Relaxed structures: P-3m1 Ta2C(01-11) on Amm2 BaTiO3(010)

5 cells of Ta2C(01-11) on 4 of BaTiO3(010), with [5-1-4-3] along [20-1]; the film is strained by +2.4% and +1.1% in the plane and −1.0% along its normal. The learned potential PET-MAD placed the film on the substrate, for up to three pairs of terminations. DFT then relaxed up to 6 Å on each side of the interface, with the rest of the substrate held and the rest of the film rigid, and the same atoms of each slab alone.

The interface (28 Ba, 25 C, 84 O, 50 Ta and 28 Ti atoms), relaxed in r2SCAN+rVV10:
215
Lattice="7.9432 5.6833 0 -7.9432 5.6833 0 0 0 44.8" pbc="T T F"
O -5.96 7.101 7.192
O -1.988 7.101 7.192
O 1.984 7.101 7.192
O 5.955 7.101 7.192
Ba 0.003 0.006 8.252
O -3.977 3.015 8.349
O -0.005 3.015 8.349
O 3.967 3.015 8.349
Ba -3.968 5.689 8.252
Ba 0.003 5.689 8.252
Ba 3.975 5.689 8.252
O -0.005 8.698 8.349
Ti -1.976 2.628 8.435
Ti 1.995 2.628 8.435
Ti -1.976 8.311 8.435
Ti 1.995 8.311 8.435
O -5.961 4.432 9.735
O -1.989 4.432 9.735
O 1.982 4.432 9.735
O 5.954 4.432 9.735
O -1.985 1.513 9.855
O 1.986 1.513 9.855
O -1.985 7.196 9.855
O 1.986 7.196 9.855
O -0.003 0.065 11.184
Ba -3.969 2.854 11.234
Ba 0.003 2.854 11.234
Ba 3.975 2.854 11.234
Ti -5.951 5.599 11.181
Ti -1.98 5.599 11.181
Ti 1.992 5.599 11.181
Ti 5.964 5.599 11.181
O -3.975 5.748 11.184
O -0.003 5.748 11.184
O 3.968 5.748 11.184
Ba 0.003 8.537 11.234
O -1.986 1.513 12.645
O 1.986 1.513 12.645
O -5.957 4.355 12.598
O -1.986 4.354 12.598
O 1.986 4.354 12.598
O 5.957 4.354 12.598
O -1.986 7.196 12.645
O 1.986 7.196 12.645
Ba 0 0.008 14.039
Ti -1.986 2.783 14.039
Ti 1.986 2.783 14.039
O -3.972 2.919 14.039
O 0 2.919 14.039
O 3.972 2.919 14.039
Ba -3.972 5.691 14.039
Ba 0 5.691 14.039
Ba 3.972 5.691 14.039
Ti -1.986 8.466 14.039
Ti 1.986 8.466 14.039
O 0 8.603 14.039
O -1.986 1.513 15.432
O 1.986 1.513 15.432
O -1.986 7.196 15.432
O 1.986 7.196 15.432
O -5.957 4.355 15.479
O -1.986 4.354 15.479
O 1.986 4.354 15.479
O 5.957 4.354 15.479
O 0 0.078 16.873
Ba -3.972 2.849 16.873
Ba 0 2.849 16.873
Ba 3.972 2.849 16.873
Ti -5.957 5.625 16.873
Ti -1.986 5.625 16.873
Ti 1.986 5.625 16.873
Ti 5.957 5.625 16.873
O -3.972 5.761 16.873
O 0 5.761 16.873
O 3.972 5.761 16.873
Ba 0 8.532 16.873
O -1.986 1.513 18.313
O 1.986 1.513 18.313
O -5.957 4.355 18.267
O -1.986 4.354 18.267
O 1.986 4.354 18.267
O 5.957 4.354 18.267
O -1.986 7.196 18.313
O 1.986 7.196 18.313
Ba 0 0.008 19.707
Ti -1.986 2.783 19.707
Ti 1.986 2.783 19.707
O -3.972 2.919 19.707
O 0 2.919 19.707
O 3.972 2.919 19.707
Ba -3.972 5.691 19.707
Ba 0 5.691 19.707
Ba 3.972 5.691 19.707
Ti -1.986 8.466 19.707
Ti 1.986 8.466 19.707
O 0 8.603 19.707
O -1.986 1.476 21.151
O 2.008 1.459 21.166
O -5.946 4.315 21.22
O -1.984 4.301 21.229
O 1.971 4.312 21.217
O 5.956 4.318 21.203
O -1.988 7.123 21.161
O 1.97 7.146 21.165
Ba -0.019 8.583 22.442
Ba -3.958 2.874 22.516
Ba 0.016 2.868 22.493
Ba 3.985 2.899 22.457
Ti -5.939 5.704 22.487
Ti -1.983 5.691 22.473
Ti 1.98 5.694 22.484
Ti 5.96 5.74 22.516
O 0.027 0.088 22.6
O -3.95 5.713 22.632
O -0.024 5.731 22.625
O 3.939 5.776 22.59
O 5.952 4.333 24.031
O 5.94 7.111 24.036
O -6.001 4.298 24.101
O 2.033 4.333 24.109
O -5.839 7.161 24.104
O -2.005 7.194 24.073
O 1.868 7.161 24.094
O -1.956 4.23 24.201
Ti -2.01 8.596 25.231
Ba 0.069 0.095 25.303
Ti 2.164 2.896 25.296
Ba 3.973 5.875 25.304
Ti 1.799 8.548 25.285
Ti -1.661 2.791 25.386
Ba -3.916 5.574 25.378
Ba -0.05 5.685 25.355
O 0.21 2.841 25.626
O 4.095 3.226 25.689
O -0.179 8.884 25.688
O 3.518 8.543 25.915
O 5.938 7.027 26.92
O -2.023 7.373 26.936
O -5.39 7.435 27.003
O 1.274 7.451 27.049
Ta -3.676 8.714 27.93
Ta -0.401 8.714 27.94
Ta 1.077 3.034 28.035
C 5.899 4.44 28.042
Ta -2.106 3.036 28.139
C 2.742 4.553 28.091
Ta 2.764 8.708 28.065
C 1.116 10.249 28.084
C -3.64 4.582 28.2
C -0.469 4.563 28.166
Ta -5.303 6.001 28.487
Ta -2.044 6.017 28.486
Ta 1.213 5.987 28.495
Ta 4.404 5.985 28.497
Ta 7.39 5.989 28.491
Ta -2.044 9.89 30.338
Ta 2.742 4.21 30.38
Ta -3.663 4.27 30.423
Ta -0.443 4.26 30.41
Ta 1.111 9.905 30.378
C -5.242 5.788 30.579
C -2.041 5.797 30.578
C 1.154 5.775 30.579
C 4.318 5.774 30.564
C 7.482 5.781 30.564
Ta -2.038 1.685 30.736
Ta 1.129 1.671 30.732
Ta 2.742 7.35 30.744
Ta -3.634 7.357 30.734
Ta -0.438 7.357 30.731
Ta -5.215 5.554 32.702
Ta -2.038 5.554 32.702
Ta 1.139 5.554 32.702
Ta 4.317 5.554 32.702
Ta 7.494 5.554 32.702
C 1.139 1.417 32.887
C -3.627 7.101 32.887
C -0.449 7.101 32.887
C 2.728 7.101 32.887
C 5.905 7.101 32.887
Ta -3.627 2.96 33.074
Ta -0.45 2.96 33.074
Ta 2.728 2.96 33.074
Ta -2.038 8.643 33.074
Ta 1.139 8.643 33.074
Ta 1.139 1.188 35.057
Ta -3.627 6.872 35.057
Ta -0.449 6.872 35.057
Ta 2.728 6.872 35.057
Ta 5.905 6.871 35.057
C -3.625 2.723 35.239
C -0.448 2.723 35.239
C 2.729 2.723 35.239
C -2.037 8.406 35.239
C 1.141 8.406 35.239
Ta -5.212 4.253 35.348
Ta -2.035 4.253 35.348
Ta 1.142 4.253 35.348
Ta 4.319 4.253 35.348
Ta -0.447 9.936 35.348
Ta -3.627 2.617 37.338
Ta -0.45 2.617 37.338
Ta 2.727 2.617 37.338
Ta -2.039 8.301 37.338
Ta 1.139 8.301 37.338
C -5.213 4.111 37.639
C -2.036 4.111 37.639
C 1.142 4.111 37.639
C 4.319 4.111 37.639
Ta -6.801 5.556 37.587
Ta -3.624 5.556 37.587
Ta -0.446 5.556 37.587
Ta 2.731 5.556 37.587
Ta 5.908 5.556 37.587
C -0.447 9.794 37.639

The strained slab of P-3m1 Ta2C(01-11) alone (25 C and 50 Ta atoms), relaxed in r2SCAN+rVV10:
75
Lattice="7.9432 5.6833 0 -7.9432 5.6833 0 0 0 23.04" pbc="T T F"
C -3.624 4.507 6.722
C -0.447 4.507 6.722
C 2.73 4.507 6.722
C 5.908 4.507 6.722
C 1.142 10.19 6.722
Ta -2.036 3.026 6.802
Ta 1.142 3.026 6.802
Ta -3.624 8.709 6.802
Ta -0.447 8.709 6.802
Ta 2.73 8.71 6.802
Ta -5.213 5.974 7.06
Ta -2.036 5.974 7.06
Ta 1.142 5.974 7.06
Ta 4.319 5.974 7.06
Ta 7.496 5.974 7.06
Ta -3.624 4.295 9.026
Ta -0.447 4.295 9.026
Ta 2.73 4.295 9.026
Ta 5.907 4.295 9.026
Ta 1.142 9.979 9.026
C -5.213 5.835 9.18
C -2.036 5.835 9.18
C 1.141 5.835 9.18
C 4.319 5.835 9.18
C 7.496 5.835 9.18
Ta -2.036 1.702 9.373
Ta 1.141 1.702 9.373
Ta -3.625 7.386 9.373
Ta -0.447 7.385 9.373
Ta 2.73 7.385 9.373
Ta -5.213 5.588 11.335
Ta -2.036 5.588 11.335
Ta 1.142 5.588 11.335
Ta 4.319 5.588 11.335
Ta 7.496 5.588 11.335
C 1.141 1.451 11.52
C -3.624 7.134 11.52
C -0.447 7.134 11.52
C 2.73 7.134 11.52
C 5.907 7.134 11.52
Ta -3.625 2.994 11.707
Ta -0.447 2.994 11.707
Ta 2.73 2.994 11.707
Ta -2.036 8.677 11.707
Ta 1.141 8.677 11.707
Ta 1.141 1.222 13.69
Ta -3.624 6.905 13.69
Ta -0.447 6.905 13.69
Ta 2.73 6.905 13.69
Ta 5.907 6.905 13.69
C -3.623 2.757 13.872
C -0.446 2.757 13.872
C 2.732 2.757 13.872
C -2.034 8.44 13.872
C 1.143 8.44 13.872
Ta -5.21 4.286 13.981
Ta -2.033 4.286 13.981
Ta 1.144 4.286 13.981
Ta 4.322 4.286 13.981
Ta -0.444 9.97 13.981
Ta -3.625 2.651 15.971
Ta -0.448 2.651 15.971
Ta 2.729 2.651 15.971
Ta -2.037 8.334 15.971
Ta 1.141 8.334 15.971
Ta -6.799 5.59 16.221
Ta -3.621 5.59 16.221
Ta -0.444 5.59 16.221
Ta 2.733 5.59 16.221
Ta 5.91 5.589 16.221
C -5.211 4.145 16.273
C -2.033 4.145 16.273
C 1.144 4.145 16.273
C 4.321 4.145 16.273
C -0.445 9.828 16.273
